Relaxed structures from a DFT study of the reaction Si-CH3 + H2S → Si-SH + CH4 of one molecule with one Si-CH3 bond in organosilicate glass (SiCOH) with two methyl groups to three Si (modelled as Si27C18O45H54)

They can include metastable forms, forms that only their symmetry keeps from distorting, and reference structures, such as a clean host or a free molecule. Many lattices were held, and may come from another functional. Learned potentials proposed many of the starting structures, and made any amorphous part.

A cell of the film with the gas or its products, at a minimum along the reaction's path (18 C, 56 H, 45 O, 1 S and 27 Si atoms), relaxed in r2SCAN+rVV10:
147
Lattice="12.0142 -0.9735 0.2358 -0.9962 12.2226 0.3549 0.2379 0.334 12.0871" pbc="T T T"
O 0.56 6.2 0.336
H 6.201 3.077 0.489
H 3.626 1.735 0.628
Si 2.041 5.597 0.576
H 7.889 2.713 0.879
O 4.126 8.835 0.93
Si 11.23 5.492 1.442
H 10.084 9.71 1.396
H 9.304 11.287 1.582
O 7.934 6.023 1.759
H -0.414 8.773 2.026
C 9.822 10.491 2.119
O 10.794 4.111 2.185
O 2.318 5.47 2.159
H 11.487 1.072 2.356
O 5.779 7.383 2.375
Si 4.653 8.543 2.418
H 9.755 1.358 2.518
C -0.562 7.783 2.468
H 10.748 10.917 2.516
Si 7.277 7.022 2.836
H 1.586 9.8 2.933
C 10.716 1.44 3.038
O 8.151 8.366 2.984
O 5.256 9.911 3.033
H 0.286 7.568 3.125
H 7.344 3.721 3.287
H 10.562 6.852 3.341
H 3.415 2.861 3.375
O 3.451 8.038 3.372
H 0.629 11.213 3.407
Si 11.043 3.188 3.508
Si 8.789 9.78 3.466
H 7.637 1.993 3.567
Si 2.077 4.923 3.669
C 1.456 10.564 3.704
H 2.369 11.171 3.723
O 0.563 4.357 3.786
H 5.821 0.338 3.898
H 10.684 0.783 3.913
O 7.567 10.771 3.915
H 4.357 4.229 3.991
H 1.173 2.091 4.08
C 7.373 2.939 4.051
C 3.395 3.706 4.068
O 7.24 6.221 4.232
Si 6.033 10.437 4.369
H 0.688 0.433 4.466
H 6.366 2.828 4.466
C 6.144 -0.333 4.7
O 10.053 3.665 4.704
O 2.211 6.177 4.706
C 1.277 1.291 4.81
O 9.707 9.504 4.779
H 2.324 0.979 4.852
Si 3.1 7.51 4.864
H 3.299 3.325 5.088
Si 1.154 9.787 5.349
H 6.756 0.24 5.403
Si 8.596 3.357 5.365
O -0.286 9.028 5.411
O 6.097 9.219 5.46
O 9.338 7.01 5.637
O 2.284 8.655 5.649
H 4.254 11.548 5.592
Si 7.925 6.231 5.7
O 4.444 7.197 5.717
Si 10.161 8.383 5.851
O 8.149 4.711 6.171
O 8.669 2.153 6.445
Si 5.653 8.013 6.438
H 8.052 11.226 6.36
Si 0.628 1.757 6.463
O 1.228 10.894 6.524
O 11.069 1.147 6.571
O 6.898 6.998 6.688
H 4.689 4.949 6.838
O 1.406 3.04 7.108
H 5.826 3.628 7.091
Si 9.581 1.047 7.218
H 1.215 6.158 7.296
O 9.914 8.967 7.331
C 7.918 11.575 7.388
O 0.78 0.476 7.466
C 4.96 4.141 7.523
H 4.121 3.437 7.552
H 6.86 11.506 7.658
H 2.855 5.782 7.824
O 5.209 8.548 7.894
H 3.774 0.451 7.989
H 8.482 10.892 8.029
Si 0.767 11.411 8.002
C 1.803 5.714 8.107
H 11.088 6.323 8.253
Si 1.229 3.996 8.424
H 5.718 1.724 8.664
O 9.639 1.431 8.806
Si 10.464 8.61 8.832
O -0.062 10.23 8.752
C 2.267 11.898 8.924
H 1.649 6.324 9.005
H 9.496 6.369 9.011
O 11.673 3.096 9.062
C 10.507 6.789 9.057
H 2.963 11.065 9.058
Si 5.413 4.741 9.214
S 6.263 0.67 9.29
H 7.474 1.255 9.31
O 5.361 6.358 9.347
Si 5.551 7.954 9.376
H 3.012 0.098 9.545
O 6.901 4.175 9.535
O 2.044 3.271 9.639
Si 10.404 2.449 9.83
O 7.067 8.34 9.76
O 9.481 9.381 9.87
H 10.951 6.483 10.01
O 9.383 3.647 10.21
O 4.428 4.146 10.363
O 4.538 8.651 10.423
H 1.469 9.157 10.605
H 7.474 11.45 10.571
Si 8.126 9.113 10.721
Si 7.941 4.113 10.776
Si 3.055 3.475 10.894
H 11.536 0.672 11.101
H 4.044 1.233 11.174
C 10.927 1.548 11.348
O 8.061 5.647 11.3
H 2.232 10.531 11.422
C 7.455 10.694 11.363
C 2.021 9.46 11.499
Si 3.586 8.53 11.729
H 6.425 10.581 11.718
C 3.378 1.88 11.752
H 7.219 1.998 11.85
H 10.053 1.212 11.916
H 2.444 1.341 11.948
H 11.515 2.211 11.993
O 2.369 4.485 11.971
O 3.351 6.943 12.01
O 8.526 8.137 11.966
C 7.381 3.035 12.162
H 8.065 11.063 12.191
O 10.357 6.253 12.428
Si 8.784 6.597 12.363
H 1.368 9.311 12.365

A cell of the film with the gas or its products, at a minimum along the reaction's path (18 C, 56 H, 45 O, 1 S and 27 Si atoms), relaxed in r2SCAN+rVV10:
147
Lattice="12.0142 -0.9735 0.2358 -0.9962 12.2226 0.3549 0.2379 0.334 12.0871" pbc="T T T"
H 1.143 8.84 0.513
O 10.151 5.809 0.562
O 0.584 6.037 0.55
Si 8.567 6.118 0.571
H 3.482 1.564 0.744
H 5.23 4.785 0.721
H 7.749 2.097 0.792
Si 2.081 5.473 0.798
O 4.177 8.815 1.158
H 4.576 3.448 1.706
C 5.28 4.281 1.686
Si 11.272 5.403 1.664
H 10.043 9.757 1.681
H 6.291 3.913 1.847
H 9.225 11.318 1.839
O 8.06 6.03 2.105
H -0.368 8.719 2.157
O 2.301 5.23 2.372
C 9.77 10.548 2.388
O 10.804 4.071 2.474
H 5.018 4.991 2.469
O 5.859 7.399 2.603
C -0.471 7.74 2.634
H 11.341 1.021 2.672
Si 4.68 8.503 2.651
H 10.69 11.003 2.765
H 9.627 1.387 2.851
Si 7.337 7.034 3.128
H 1.636 9.784 3.142
H 0.42 7.558 3.245
O 8.183 8.393 3.284
O 5.206 9.877 3.32
C 10.595 1.427 3.361
O 3.464 7.916 3.538
H 10.692 6.813 3.557
H 0.696 11.207 3.622
H 3.361 2.662 3.682
H 7.373 3.668 3.711
Si 11.018 3.159 3.809
Si 8.766 9.832 3.754
Si 2.077 4.763 3.912
C 1.512 10.543 3.92
H 7.687 1.946 4.011
H 2.433 11.134 3.951
H 5.773 0.336 4.145
O 0.549 4.247 4.066
H 10.544 0.774 4.238
O 7.511 10.784 4.197
H 1.023 1.924 4.288
C 3.323 3.5 4.383
H 4.311 3.969 4.409
C 7.418 2.896 4.485
O 7.251 6.239 4.525
Si 5.981 10.43 4.645
H 0.555 0.283 4.763
H 6.42 2.787 4.918
O 2.258 6.056 4.891
C 6.069 -0.341 4.952
H 2.223 0.827 5.002
C 1.178 1.144 5.031
O 10.086 3.697 5.024
Si 3.109 7.411 5.04
O 9.695 9.588 5.065
H 3.107 3.113 5.381
Si 1.179 9.739 5.547
O -0.295 9.053 5.588
H 6.657 0.229 5.675
Si 8.66 3.38 5.753
O 2.255 8.545 5.799
O 6.06 9.234 5.755
H 4.162 11.539 5.813
O 9.326 7.085 5.914
O 4.457 7.163 5.903
Si 7.939 6.264 5.992
Si 10.173 8.445 6.103
O 8.209 4.765 6.501
Si 0.669 1.664 6.717
Si 5.618 7.984 6.681
O 1.3 10.797 6.763
H 7.754 11.304 6.797
O 8.819 2.231 6.877
O 11.081 0.917 6.959
O 6.892 7.021 6.966
O 1.401 3.044 7.212
H 1.228 6.175 7.397
S 5.168 3.918 7.451
Si 9.609 1.029 7.636
O 9.997 9.032 7.592
H 3.884 3.609 7.691
O 1.058 0.483 7.772
H 2.898 5.783 7.815
C 7.73 11.651 7.834
O 5.129 8.474 8.143
H 4.085 0.172 8.228
C 1.864 5.727 8.167
H 6.687 11.708 8.162
Si 0.929 11.336 8.26
H 8.243 10.89 8.43
Si 1.292 4.018 8.522
H 11.19 6.333 8.466
O 0.003 10.239 9.036
H 1.774 6.337 9.075
Si 10.533 8.614 9.082
C 2.506 11.653 9.142
O 9.753 1.402 9.216
O 11.763 3.119 9.234
H 9.582 6.357 9.187
H 3.111 10.745 9.237
C 10.589 6.787 9.262
Si 5.548 4.662 9.404
O 5.347 6.26 9.559
Si 5.547 7.86 9.594
O 2.171 3.301 9.697
O 7.082 4.248 9.675
O 7.082 8.234 9.926
Si 10.558 2.497 10.116
O 9.501 9.307 10.13
H 2.322 12.059 10.138
H 11.012 6.47 10.22
O 9.56 3.731 10.455
O 4.583 3.967 10.499
O 4.574 8.537 10.689
H 1.51 9.044 10.841
H 7.129 11.199 10.799
Si 8.128 8.977 10.932
Si 3.139 3.407 10.992
Si 8.043 3.973 10.956
H 4.069 1.147 11.272
H 11.806 0.835 11.42
H 7.637 1.599 11.352
C 7.42 10.527 11.614
C 11.18 1.703 11.655
C 2.04 9.355 11.746
H 2.215 10.432 11.685
C 3.349 1.77 11.809
O 8.014 5.357 11.8
H 2.398 1.229 11.864
C 7.456 2.517 11.924
Si 3.62 8.458 11.996
H 6.386 2.577 12.137
O 2.491 4.434 12.067
O 8.5 7.94 12.13
H 11.773 2.411 12.245
H 6.536 10.331 12.229
H 8.16 11.053 12.224
H 10.346 1.361 12.276
O 3.388 6.887 12.345

A cell of the film after the reaction, with the volatile product taken out (17 C, 52 H, 45 O, 1 S and 27 Si atoms), relaxed in r2SCAN+rVV10:
142
Lattice="12.0142 -0.9735 0.2358 -0.9962 12.2226 0.3549 0.2379 0.334 12.0871" pbc="T T T"
O 10.125 5.782 0.538
O 0.562 6.021 0.518
Si 8.561 6.177 0.514
H 1.151 8.798 0.489
H 6.123 2.834 0.605
H 3.682 1.542 0.693
Si 2.06 5.472 0.79
H 7.796 2.506 1.079
O 4.144 8.679 1.167
Si 11.247 5.37 1.637
H 9.987 9.669 1.583
H 9.271 11.271 1.807
O 7.998 5.99 2.021
H -0.406 8.682 2.156
C 9.782 10.454 2.319
O 10.796 4.023 2.431
O 2.329 5.426 2.378
H 11.45 0.975 2.641
C -0.507 7.697 2.622
O 5.808 7.283 2.654
Si 4.668 8.429 2.663
H 10.738 10.842 2.684
H 9.726 1.292 2.831
Si 7.32 6.963 3.107
H 1.606 9.756 3.15
H 0.384 7.514 3.234
O 8.152 8.333 3.25
O 5.251 9.82 3.246
C 10.697 1.367 3.331
H 3.391 2.755 3.434
H 10.655 6.76 3.546
H 7.409 3.641 3.639
O 3.462 7.936 3.616
Si 8.774 9.766 3.697
H 0.767 11.226 3.675
Si 11.065 3.117 3.763
Si 2.118 4.819 3.873
C 1.553 10.513 3.937
H 2.507 11.05 3.943
H 7.699 1.922 3.975
O 0.602 4.263 3.991
H 5.797 0.287 4.062
H 4.392 4.053 4.11
O 7.538 10.742 4.139
H 10.671 0.723 4.216
C 3.416 3.557 4.179
H 1.118 2.006 4.353
C 7.444 2.885 4.43
O 7.316 6.154 4.498
Si 6.007 10.384 4.579
H 0.656 0.35 4.773
H 6.445 2.797 4.865
O 10.13 3.627 4.986
O 2.288 6.031 4.953
O 9.709 9.533 5.007
H 2.306 0.905 5.082
C 1.258 1.212 5.084
Si 3.123 7.4 5.108
H 3.335 3.109 5.172
C 5.097 11.839 5.23
H 6.687 0.193 5.589
O -0.268 9.049 5.594
Si 1.208 9.728 5.57
Si 8.694 3.342 5.706
O 6.078 9.19 5.693
H 4.188 11.506 5.744
O 9.372 7.046 5.893
O 2.265 8.527 5.875
Si 7.99 6.217 5.97
O 4.472 7.135 5.965
Si 10.191 8.423 6.077
O 8.28 4.723 6.481
Si 5.671 7.969 6.67
H 7.795 11.252 6.73
Si 0.69 1.684 6.766
O 8.817 2.171 6.811
O 1.318 10.817 6.761
O 6.946 6.999 6.927
O 11.094 0.884 6.98
O 1.364 3.077 7.301
H 3.857 4.33 7.361
S 5.113 3.877 7.491
H 1.209 6.183 7.52
Si 9.596 0.981 7.601
O 9.992 9.033 7.555
O 1.087 0.49 7.804
C 7.735 11.597 7.766
O 5.229 8.505 8.131
H 6.681 11.648 8.06
H 2.824 5.88 8.162
H 4.096 0.162 8.281
Si 0.946 11.332 8.265
C 1.756 5.745 8.36
H 8.231 10.838 8.379
H 11.116 6.328 8.459
Si 1.205 4.008 8.634
O 0.006 10.222 9.004
Si 10.522 8.631 9.054
O 9.67 1.356 9.186
H 9.516 6.4 9.195
H 3.127 10.709 9.226
C 2.519 11.618 9.163
O 11.654 3.094 9.286
H 1.513 6.327 9.258
C 10.534 6.804 9.256
Si 5.466 4.666 9.428
O 5.396 6.277 9.512
Si 5.597 7.874 9.588
O 6.94 4.097 9.749
O 2.027 3.281 9.842
O 7.121 8.24 9.967
Si 10.442 2.432 10.133
O 9.513 9.366 10.097
H 10.96 6.487 10.213
H 2.329 11.984 10.173
O 9.421 3.632 10.511
O 4.433 4.113 10.538
O 4.597 8.538 10.667
H 1.513 9.057 10.813
H 7.117 11.24 10.765
Si 8.161 9.037 10.936
Si 7.945 4.028 11.024
Si 3.076 3.401 11.068
H 4.145 1.192 11.168
H 11.672 0.74 11.424
O 7.995 5.545 11.607
C 7.422 10.586 11.588
C 11.053 1.611 11.663
C 2.051 9.327 11.726
H 2.246 10.403 11.7
C 3.451 1.755 11.798
H 2.542 1.159 11.93
H 7.252 1.839 11.926
Si 3.616 8.399 11.951
O 2.446 4.334 12.245
O 3.357 6.809 12.188
O 8.581 8.046 12.164
H 6.544 10.375 12.207
H 8.149 11.136 12.193
H 10.211 1.276 12.278
H 11.65 2.308 12.261
C 7.342 2.859 12.316

A cell of the film after the reaction, with the volatile product taken out (17 C, 52 H, 45 O, 1 S and 27 Si atoms), relaxed in r2SCAN+rVV10:
142
Lattice="12.0142 -0.9735 0.2358 -0.9962 12.2226 0.3549 0.2379 0.334 12.0871" pbc="T T T"
Si 8.554 6.224 0.422
H 1.172 8.861 0.415
O 10.133 5.904 0.485
O 0.566 6.148 0.491
H 6.257 2.829 0.576
H 3.5 1.625 0.701
Si 2.034 5.505 0.693
H 7.949 2.575 1.036
O 4.181 8.725 1.066
Si 11.234 5.456 1.59
H 10.057 9.683 1.574
H 9.259 11.252 1.74
O 7.96 5.999 1.912
H -0.381 8.731 2.181
O 10.777 4.08 2.332
O 2.335 5.317 2.263
C 9.788 10.47 2.287
H 11.387 1.017 2.496
O 5.785 7.294 2.591
C -0.546 7.742 2.619
Si 4.652 8.447 2.575
H 9.666 1.344 2.689
H 10.709 10.91 2.678
Si 7.304 6.971 3.01
H 1.619 9.751 3.074
C 10.637 1.407 3.19
O 8.142 8.338 3.152
O 5.224 9.822 3.204
H 0.298 7.513 3.279
H 3.364 2.705 3.476
H 7.343 3.633 3.526
H 10.579 6.824 3.491
O 3.411 7.938 3.474
Si 11.026 3.145 3.646
Si 8.76 9.76 3.637
H 0.709 11.192 3.561
H 7.642 1.911 3.843
Si 2.084 4.793 3.783
C 1.517 10.515 3.849
O 0.558 4.259 3.894
H 2.448 11.091 3.867
H 5.765 0.269 4.031
H 10.608 0.755 4.069
H 4.345 4.045 4.095
O 7.522 10.734 4.079
H 1.067 1.962 4.191
C 3.371 3.546 4.175
C 7.391 2.87 4.309
O 7.331 6.153 4.395
Si 5.994 10.376 4.532
H 0.611 0.312 4.644
H 6.395 2.769 4.752
O 2.232 6.051 4.812
H 2.265 0.877 4.926
C 1.216 1.18 4.934
O 10.077 3.647 4.867
Si 3.09 7.401 4.973
O 9.673 9.497 4.955
H 3.271 3.166 5.194
C 5.09 11.829 5.195
H 6.691 0.19 5.539
O -0.281 9.046 5.545
Si 1.193 9.732 5.489
Si 8.65 3.321 5.579
O 6.08 9.179 5.643
H 4.194 11.491 5.731
O 4.456 7.129 5.8
O 2.26 8.534 5.763
Si 7.973 6.203 5.878
O 9.365 7.013 5.859
Si 10.176 8.402 6.029
O 8.199 4.687 6.374
Si 0.66 1.681 6.611
Si 5.634 7.933 6.571
O 8.773 2.147 6.678
O 1.327 10.817 6.68
H 7.778 11.224 6.667
O 11.065 0.902 6.812
O 6.9 6.95 6.828
H 6.125 4.124 7.049
O 1.353 3.063 7.133
H 1.185 6.199 7.386
Si 9.587 0.985 7.478
S 4.894 3.898 7.549
O 9.973 9.015 7.504
O 1.029 0.489 7.662
C 7.738 11.59 7.697
H 2.852 5.789 7.805
O 5.169 8.419 8.04
H 6.691 11.635 8.015
C 1.816 5.731 8.148
H 4.045 0.261 8.181
Si 0.928 11.362 8.167
H 8.257 10.848 8.312
H 11.16 6.348 8.419
Si 1.261 4.007 8.462
O 0.01 10.249 8.926
O 9.7 1.394 9.049
Si 10.531 8.64 9
H 1.717 6.315 9.072
C 2.481 11.716 9.075
O 11.73 3.087 9.191
H 9.563 6.393 9.168
C 10.574 6.816 9.218
H 3.111 10.826 9.173
Si 5.495 4.647 9.437
O 5.49 6.26 9.528
Si 5.602 7.866 9.511
O 2.148 3.282 9.63
O 6.974 4.06 9.712
O 7.115 8.325 9.836
Si 10.497 2.438 10.012
O 9.528 9.382 10.044
H 2.265 12.107 10.072
H 11.014 6.513 10.173
O 9.493 3.652 10.403
O 4.478 4.1 10.565
O 4.596 8.537 10.579
H 1.523 9.079 10.741
H 7.205 11.341 10.682
Si 8.145 9.086 10.844
Si 3.053 3.429 10.964
Si 8.025 4.033 10.95
H 4.048 1.196 11.225
H 11.679 0.692 11.274
C 11.078 1.572 11.529
O 8.061 5.566 11.489
C 7.43 10.645 11.497
C 2.069 9.364 11.644
H 2.277 10.436 11.592
C 3.331 1.805 11.783
H 2.398 1.239 11.882
H 7.425 1.848 11.921
Si 3.628 8.424 11.872
O 2.316 4.418 12.026
H 10.226 1.239 12.131
H 11.685 2.243 12.146
O 3.367 6.84 12.145
O 8.507 8.085 12.08
H 6.508 10.45 12.055
H 8.14 11.139 12.166
C 7.483 2.881 12.284

A cell of the film after the gas was taken out (18 C, 54 H, 45 O and 27 Si atoms), relaxed in r2SCAN+rVV10:
144
Lattice="12.0142 -0.9735 0.2358 -0.9962 12.2226 0.3549 0.2379 0.334 12.0871" pbc="T T T"
O 0.567 6.175 0.327
H 6.154 2.852 0.363
H 3.518 1.669 0.55
Si 2.044 5.558 0.558
H 7.839 2.552 0.821
O 4.128 8.788 0.937
Si 11.231 5.475 1.423
H 9.991 9.757 1.373
H 9.244 11.345 1.596
O 7.977 6.052 1.781
H -0.42 8.773 1.968
O 2.327 5.418 2.138
C 9.767 10.536 2.11
O 10.799 4.106 2.192
H 11.42 1.052 2.382
O 5.796 7.369 2.403
C -0.565 7.79 2.426
Si 4.654 8.513 2.427
H 10.713 10.942 2.481
H 9.697 1.382 2.555
Si 7.304 7.035 2.859
H 1.589 9.806 2.925
O 8.145 8.399 3.008
O 5.237 9.897 3.027
C 10.663 1.444 3.068
H 0.29 7.587 3.081
H 3.397 2.797 3.331
H 10.565 6.87 3.306
H 7.354 3.705 3.386
O 3.452 8.001 3.375
H 0.723 11.267 3.431
Si 11.043 3.186 3.517
Si 8.764 9.826 3.478
Si 2.09 4.87 3.65
H 7.656 1.984 3.7
C 1.517 10.568 3.706
H 2.463 11.12 3.714
O 0.574 4.313 3.767
H 5.767 0.333 3.869
H 10.623 0.794 3.947
O 7.527 10.793 3.94
C 3.396 3.636 4.034
H 4.365 4.144 3.954
H 1.094 2.049 4.076
C 7.402 2.941 4.168
O 7.294 6.23 4.253
Si 5.992 10.438 4.368
H 0.631 0.397 4.512
H 6.404 2.839 4.608
C 6.083 -0.332 4.679
O 10.092 3.693 4.731
O 2.232 6.119 4.692
H 2.28 0.957 4.819
C 1.231 1.262 4.815
O 9.701 9.575 4.783
Si 3.098 7.464 4.863
H 3.301 3.244 5.05
Si 1.188 9.789 5.345
H 6.688 0.248 5.38
Si 8.656 3.392 5.443
O -0.281 9.094 5.39
O 6.049 9.227 5.466
O 2.262 8.601 5.638
H 4.188 11.552 5.564
Si 7.964 6.274 5.727
O 9.349 7.096 5.679
O 4.441 7.169 5.725
Si 10.177 8.471 5.861
O 8.223 4.767 6.221
Si 5.635 8.007 6.44
Si 0.658 1.751 6.492
O 8.771 2.214 6.542
O 1.305 10.881 6.531
H 7.787 11.288 6.486
O 11.064 0.962 6.693
O 6.902 7.024 6.691
H 5.759 4.389 6.803
O 1.346 3.136 7.024
H 4.025 4.444 7.144
H 1.159 6.231 7.236
Si 9.573 1.039 7.335
O 9.972 9.084 7.336
O 1.035 0.555 7.536
H 4.959 2.993 7.536
C 4.987 4.089 7.518
C 7.73 11.642 7.519
H 6.678 11.681 7.822
H 2.785 5.948 7.861
O 5.196 8.537 7.902
H 4.077 0.234 7.981
Si 0.915 11.415 8.025
C 1.723 5.809 8.074
H 8.24 10.897 8.136
H 11.124 6.396 8.248
Si 1.209 4.064 8.362
Si 10.512 8.696 8.835
O -0.008 10.302 8.778
O 9.656 1.42 8.914
C 2.482 11.748 8.921
H 1.479 6.396 8.969
H 9.527 6.457 8.995
C 10.542 6.871 9.046
O 11.667 3.124 9.051
H 3.077 10.84 9.06
Si 5.438 4.706 9.193
O 5.39 6.325 9.31
Si 5.588 7.918 9.362
O 2.076 3.341 9.541
O 6.928 4.147 9.509
O 7.116 8.307 9.705
Si 10.432 2.482 9.876
O 9.503 9.432 9.876
H 2.29 12.202 9.895
H 10.976 6.563 10.002
O 9.422 3.695 10.242
O 4.458 4.129 10.356
O 4.61 8.602 10.45
H 7.101 11.306 10.537
H 1.508 9.077 10.568
Si 8.14 9.098 10.696
Si 3.053 3.477 10.826
Si 7.944 4.078 10.768
H 4.055 1.238 11.075
H 11.634 0.771 11.173
C 11.005 1.637 11.408
O 7.999 5.59 11.368
H 2.242 10.469 11.377
C 7.397 10.641 11.355
C 2.049 9.396 11.463
C 3.34 1.847 11.635
H 2.41 1.279 11.744
H 7.299 1.874 11.675
Si 3.616 8.479 11.724
O 2.364 4.454 11.932
O 8.544 8.102 11.923
H 10.147 1.288 11.992
H 11.58 2.326 12.036
O 3.367 6.894 11.996
H 6.512 10.424 11.963
H 8.119 11.182 11.974
C 7.375 2.895 12.066
H 1.39 9.244 12.324
O 10.354 6.206 12.399
Si 8.782 6.57 12.361

A cell of the film with the gas or its products, at a minimum along the reaction's path (18 C, 56 H, 45 O, 1 S and 27 Si atoms), relaxed in r2SCAN+rVV10:
147
Lattice="12.1381 -0.1756 0.0355 -0.1779 12.2876 0.3125 0.0369 0.3095 12.2571" pbc="T T T"
O 12.084 0.688 0.185
H 10.871 5.163 0.366
Si 0.387 11.67 0.431
H 3.973 9.569 0.511
C 4.419 10.57 0.462
H 9.347 3.204 0.573
C 9.872 2.274 0.796
H 5.447 10.504 0.831
H 9.127 1.481 0.934
O 1.907 11.763 0.898
O 4.167 0.973 1.128
O 7.195 4.442 1.107
H -0.054 4.425 1.224
Si 10.752 9.192 1.187
Si 5.585 1.705 1.31
C 11.45 5.139 1.293
O 4.666 6.634 1.313
O 11.665 10.525 1.442
Si 0.318 6.826 1.486
H 8.554 10.218 1.508
Si 3.412 11.732 1.468
H 8.479 8.46 1.688
O 6.694 0.604 1.765
H 10.385 2.409 1.753
O 11.498 7.918 1.848
C 9.081 9.348 1.91
H 10.748 5.025 2.126
O 5.55 2.885 2.429
Si 6.671 4.073 2.627
O 1.298 6.588 2.761
Si 5.068 6.656 2.872
H 9.117 9.456 2.998
O 3.383 11.315 3.037
O 5.962 7.973 3.177
O 6.505 10.531 3.208
H 8.575 2.686 3.34
O 5.93 5.358 3.274
H 11.86 -0.036 3.448
H 0.06 2.507 3.407
O 2.363 8.922 3.37
Si 6.907 12.087 3.425
H 1.489 3.541 3.555
O 8.508 12.215 3.62
C 8.055 3.572 3.714
H 8.783 4.386 3.801
O 3.729 6.675 3.775
Si 2.262 7.356 3.794
H 11.212 10.565 3.934
C 0.607 3.167 4.087
Si 6.009 9.282 4.115
Si 3.112 10.153 4.113
H -0.031 4.027 4.317
O 6.299 0.381 4.402
H 10.947 6.177 4.427
C 11.195 11.538 4.43
H 7.691 3.339 4.719
O 4.531 9.608 4.694
H 10.835 7.882 4.878
Si 9.496 12.017 4.91
O 2.003 0.989 5.238
C 10.961 6.869 5.276
O 1.692 7.269 5.292
H 11.806 11.452 5.333
O 9.63 1.142 5.41
O 7.003 9.067 5.367
O 2.255 10.699 5.359
Si 1.107 2.281 5.624
O 8.892 10.833 5.849
H 10.095 6.647 5.908
Si 5.867 0.206 5.973
H 10.147 4.128 6.189
Si 0.39 6.917 6.197
Si 2.5 12.009 6.315
H 5.834 2.603 6.423
O 4.103 12.236 6.394
O 11.955 1.626 6.537
Si 7.617 10.075 6.51
O 2.022 3.219 6.592
Si 10.349 1.746 6.745
O 0.595 5.412 6.771
H 3.766 5.699 6.761
C 6.28 1.73 6.912
O 6.48 11.19 6.88
H 7.36 1.876 6.981
C 9.853 3.494 7.031
H 8.775 3.605 7.181
H 4.188 9.399 7.24
O 0.376 7.954 7.446
Si 1.753 4.527 7.512
C 3.349 5.413 7.733
H 9.054 8.527 7.665
H 5.874 1.669 7.927
H 10.365 3.874 7.922
C 8.151 9.078 7.949
H 0.675 11.512 7.853
O 9.895 0.806 7.984
C 1.732 11.775 7.963
H 1.959 0.42 8.224
H 4.075 4.761 8.232
H 7.374 8.362 8.229
H 3.249 6.321 8.334
S 4.476 9.211 8.539
H 2.224 10.99 8.543
H 3.33 8.551 8.777
H 8.399 9.694 8.818
O 1.088 4.079 8.925
H 9.96 6.768 8.934
Si 0.071 7.951 9.036
O 11.834 9.309 9.438
Si 9.615 0.354 9.509
H 11.166 5.576 9.455
H 7.104 11.909 9.5
H 7.228 4.156 9.596
C 10.853 6.621 9.551
O 1.454 7.541 9.804
C 7.818 0.267 9.89
H 7.356 1.259 9.863
O 10.086 11.163 10.028
H 6.546 7.719 10.35
H 2.338 1.635 10.379
H 3.562 2.919 10.449
O 10.346 1.406 10.501
Si 1.311 3.861 10.517
C 7.765 4.327 10.536
H 8.236 5.314 10.471
H 8.556 3.575 10.611
H 10.564 6.802 10.593
Si 11.271 10.244 10.61
C 2.592 2.594 10.843
O 12.003 3.303 11.194
O 1.755 5.278 11.183
Si 2.008 6.866 11.167
O 3.59 7.184 11.219
O 0.319 11.359 11.182
H 7.492 12.156 11.213
C 6.359 7.851 11.42
O 5.295 5.213 11.639
H 6.152 8.911 11.594
H 4.476 11.182 11.666
Si 11.11 2.074 11.762
O 10.694 9.31 11.816
H 2.718 2.425 11.915
Si 6.579 4.249 11.937
Si 4.969 6.782 11.972
H 7.276 7.592 11.962
O 6.07 2.706 12.162
O 1.252 7.521 12.438
